Relaxed surfaces of Zr4Mg3Si2 (Amm2)

Miller indices refer to the conventional cell with roughly a = 3.7 Å, b = 3.7 Å, c = 27.6 Å. A slab's termination, or an adsorbate's site, needn't be the most stable one. Unless it was free, the lattice is the bulk crystal's, which may come from another functional.

A (001) slab (6 Mg, 4 Si and 8 Zr atoms), relaxed in r2SCAN with the first 8 atoms held:
18
Lattice="5.2218 0 0 0.0751 5.2212 0 0 0 27.1016" pbc="T T F"
Zr 0 0 10.993
Zr 2.649 2.611 10.993
Zr 2.611 0 12.686
Zr 0.038 2.611 12.686
Zr 0 0 14.702
Zr 2.649 2.611 14.702
Si 2.611 0 15.429
Si 0.038 2.611 15.429
Mg 0 0 7.499
Mg 2.648 2.611 7.499
Mg 2.611 0 9.155
Mg 0.038 2.611 9.155
Si 3.935 1.305 16.954
Si 1.362 3.916 16.954
Zr 1.324 1.305 17.683
Zr 3.972 3.916 17.683
Mg 3.935 1.305 19.605
Mg 1.361 3.916 19.605

A (001) slab (12 Mg, 8 Si and 16 Zr atoms, net moment 0.1 μB), relaxed in r2SCAN with the first 16 atoms held:
36
Lattice="5.2218 0 0 -0.1503 10.4425 0 0 0 28.7738" pbc="T T F"
Zr 2.611 0 12.686
Zr -0.038 2.611 12.686
Zr 2.536 5.221 12.686
Zr -0.113 7.832 12.686
Zr 0 0 14.702
Zr 2.573 2.611 14.702
Zr -0.075 5.221 14.702
Zr 2.498 7.832 14.702
Si 2.611 0 15.429
Si -0.038 2.611 15.429
Si 2.536 5.221 15.429
Si -0.113 7.832 15.429
Si 1.287 1.305 16.952
Si 3.86 3.916 16.952
Si 1.212 6.526 16.952
Si 3.785 9.137 16.952
Mg 5.134 5.57 7.698
Mg 2.51 7.482 7.703
Mg 5.181 2.659 9.22
Mg 2.534 4.904 9.224
Mg -0.113 8.146 9.23
Mg 2.467 10.391 9.226
Zr -0.072 5.315 10.914
Zr 2.492 7.735 10.919
Zr 0.003 0.146 11.046
Zr 2.573 2.469 11.044
Zr 1.249 3.954 17.621
Zr 3.823 6.488 17.622
Zr 3.898 1.31 17.716
Zr 1.174 9.133 17.721
Mg 3.851 3.986 19.611
Mg 1.223 6.454 19.611
Mg 1.295 1.727 19.673
Mg 3.774 8.713 19.675
Mg 3.908 0.9 20.997
Mg 1.161 9.543 20.998
